Relaxed structures from a DFT study of a free-standing (010) film of 6 cation layers cut from polar orthorhombic (Pca21) HfO2; polar axis c, with 1 HCl taken up on each face per 26 Å² cell

They can include metastable forms, forms that only their symmetry keeps from distorting, and reference structures, such as a clean host or a free molecule. Many lattices were held, and may come from another functional. Learned potentials proposed many of the starting structures, and made any amorphous part.

A film (2 Cl, 2 H, 12 Hf and 24 O atoms), relaxed in r2SCAN+rVV10:
40
Lattice="5.0381 0 0 0 5.2247 0 0 0 30.7" pbc="T T F"
Cl 1.805 4.465 6.985
H 1.694 2.334 7.439
O 4.502 0.946 8.245
O 1.932 1.952 8.296
Hf 1.112 0.225 9.103
Hf 3.701 2.351 9.32
O 4.972 3.853 10.034
O 2.435 4.013 10.148
O 2.452 1.27 10.563
O 4.978 1.339 10.689
Hf 1.221 2.816 11.507
Hf 3.72 5.025 11.5
O 3.099 3.251 12.451
O 0.549 4.537 12.458
O 3.088 0.649 13.228
O 0.601 1.945 13.259
Hf 1.23 0.17 14.191
Hf 3.755 2.416 14.193
O 5.003 3.841 15.133
O 2.49 3.962 15.129
O 5.004 1.229 15.567
O 2.49 1.35 15.571
Hf 1.23 2.782 16.509
Hf 3.755 5.029 16.507
O 0.601 4.557 17.441
O 3.088 3.262 17.472
O 3.1 0.639 18.249
O 0.549 1.925 18.242
Hf 1.221 0.204 19.193
Hf 3.721 2.413 19.2
O 4.978 3.952 20.011
O 2.452 3.883 20.137
O 2.436 1.401 20.553
O 4.972 1.241 20.666
Hf 3.702 4.964 21.38
Hf 1.112 2.838 21.598
O 1.933 4.565 22.404
O 4.503 3.559 22.456
H 1.695 4.947 23.261
Cl 1.805 1.852 23.715

A film (2 Cl, 2 H, 12 Hf and 24 O atoms), relaxed in r2SCAN+rVV10:
40
Lattice="5.0381 0 0 0 5.2247 0 0 0 30.4" pbc="T T F"
Cl 1.783 4.479 6.989
H 1.671 2.348 7.443
O 4.478 0.959 8.249
O 1.908 1.968 8.301
Hf 1.088 0.238 9.107
Hf 3.678 2.365 9.324
O 4.949 3.866 10.038
O 2.412 4.027 10.153
O 2.429 1.284 10.567
O 4.955 1.353 10.694
Hf 1.198 2.829 11.511
Hf 3.696 5.039 11.505
O 3.075 3.265 12.457
O 0.525 4.551 12.462
O 3.063 0.664 13.232
O 0.578 1.96 13.265
Hf 1.204 0.182 14.195
Hf 3.731 2.429 14.198
O 4.977 3.855 15.142
O 2.465 3.978 15.134
O 4.977 1.237 15.57
O 2.465 1.362 15.575
Hf 1.206 2.787 16.513
Hf 3.727 5.038 16.514
O 3.065 3.279 17.481
O 0.556 4.561 17.459
O 0.542 1.94 18.232
O 3.053 0.664 18.258
Hf 1.212 0.182 19.188
Hf 3.683 2.406 19.22
O 4.985 3.918 20.064
O 2.45 3.879 20.165
O 4.926 1.202 20.509
O 2.41 1.351 20.684
Hf 1.043 2.802 21.517
Hf 3.732 4.971 21.506
O 4.528 3.499 22.458
O 2.056 4.255 22.62
H 1.484 4.774 23.222
Cl 0.105 1.021 23.411

A film (2 Cl, 2 H, 12 Hf and 24 O atoms), relaxed in r2SCAN+rVV10:
40
Lattice="5.0381 0 0 0 5.2247 0 0 0 30.1" pbc="T T F"
Cl 2.648 4.219 6.992
H 4.022 0.466 7.181
O 4.596 0.986 7.781
O 2.029 1.743 7.945
Hf 1.233 0.27 8.897
Hf 3.583 2.439 8.885
O 4.95 3.889 9.72
O 2.427 4.039 9.894
O 4.992 1.361 10.237
O 2.489 1.323 10.338
Hf 1.186 2.834 11.183
Hf 3.752 5.059 11.214
O 0.553 4.573 12.149
O 3.08 3.301 12.171
O 3.093 0.679 12.944
O 0.568 1.958 12.919
Hf 1.233 0.199 13.891
Hf 3.746 2.452 13.888
O 5.004 3.873 14.83
O 2.487 4.003 14.84
O 5.006 1.258 15.259
O 2.485 1.388 15.269
Hf 1.228 2.809 16.211
Hf 3.752 5.063 16.208
O 3.087 3.304 17.179
O 0.575 4.582 17.155
O 3.073 0.689 17.95
O 0.561 1.961 17.928
Hf 1.233 0.203 18.884
Hf 3.705 2.428 18.915
O 5.009 3.939 19.76
O 2.473 3.902 19.862
O 4.947 1.223 20.205
O 2.432 1.373 20.378
Hf 1.065 2.824 21.213
Hf 3.753 4.993 21.203
O 4.549 3.52 22.154
O 2.078 4.277 22.317
H 1.505 4.796 22.919
Cl 0.127 1.044 23.108
